Relaxed crystal structures

CdMn2Br6 (P-31m), relaxed in r2SCAN+U+rVV10:
{"group": "P-31m", "cell": {"a": 6.758, "c": 6.264}, "sites": [["Cd", "1a", 0, 0, 0], ["Mn", "2c", "1/3", "2/3", 0], ["Br", "6k", 0.3418, 0, 0.2449]]}

Rb2MnBr4 (I4/mmm), relaxed in r2SCAN+U+rVV10:
{"group": "I4/mmm", "cell": {"a": 5.307, "c": 16.865}, "sites": [["Mn", "2a", 0, 0, 0], ["Rb", "4e", 0, 0, 0.3596], ["Br", "4c", 0, 0.5, 0], ["Br", "4e", 0, 0, 0.1596]]}

MnPtBr6 (R-3), relaxed in r2SCAN+U+rVV10:
{"group": "R-3", "cell": {"a": 6.389, "c": 17.569}, "sites": [["Pt", "3a", 0, 0, 0], ["Mn", "3b", 0, 0, 0.5], ["Br", "18f", 0.3259, 0.3143, 0.0812]]}

AgMnBr3 (R-3), relaxed in r2SCAN+U+rVV10:
{"group": "R-3", "cell": {"a": 6.894, "c": 18.943}, "sites": [["Ag", "6c", 0, 0, 0.3584], ["Mn", "6c", 0, 0, 0.1623], ["Br", "18f", 0.3258, 0.0246, 0.2479]]}
